Relaxed crystal structures

ZnGa9As9S (R3m), relaxed in r2SCAN+rVV10:
{"group": "R3m", "cell": {"a": 3.978, "c": 97.334}, "sites": [["Zn", "3a", 0, 0, 0.0002], ["Ga", "3a", 0, 0, 0.6998], ["Ga", "3a", 0, 0, 0.4], ["Ga", "3a", 0, 0, 0.1002], ["Ga", "3a", 0, 0, 0.8004], ["Ga", "3a", 0, 0, 0.5007], ["Ga", "3a", 0, 0, 0.2009], ["Ga", "3a", 0, 0, 0.9011], ["Ga", "3a", 0, 0, 0.6014], ["Ga", "3a", 0, 0, 0.3015], ["As", "3a", 0, 0, 0.0248], ["As", "3a", 0, 0, 0.725], ["As", "3a", 0, 0, 0.4252], ["As", "3a", 0, 0, 0.1254], ["As", "3a", 0, 0, 0.8256], ["As", "3a", 0, 0, 0.5259], ["As", "3a", 0, 0, 0.2261], ["As", "3a", 0, 0, 0.9263], ["As", "3a", 0, 0, 0.6266], ["S", "3a", 0, 0, 0.3251]]}

AgHg2GaS4 (I-4), no spin, relaxed in r2SCAN+rVV10:
{"group": "I-4", "cell": {"a": 5.698, "c": 11.501}, "sites": [["Hg", "2a", 0, 0, 0], ["Ga", "2b", 0, 0, 0.5], ["Hg", "2c", 0, 0.5, 0.25], ["Ag", "2d", 0, 0.5, 0.75], ["S", "8g", 0.2312, 0.2262, 0.3827]]}
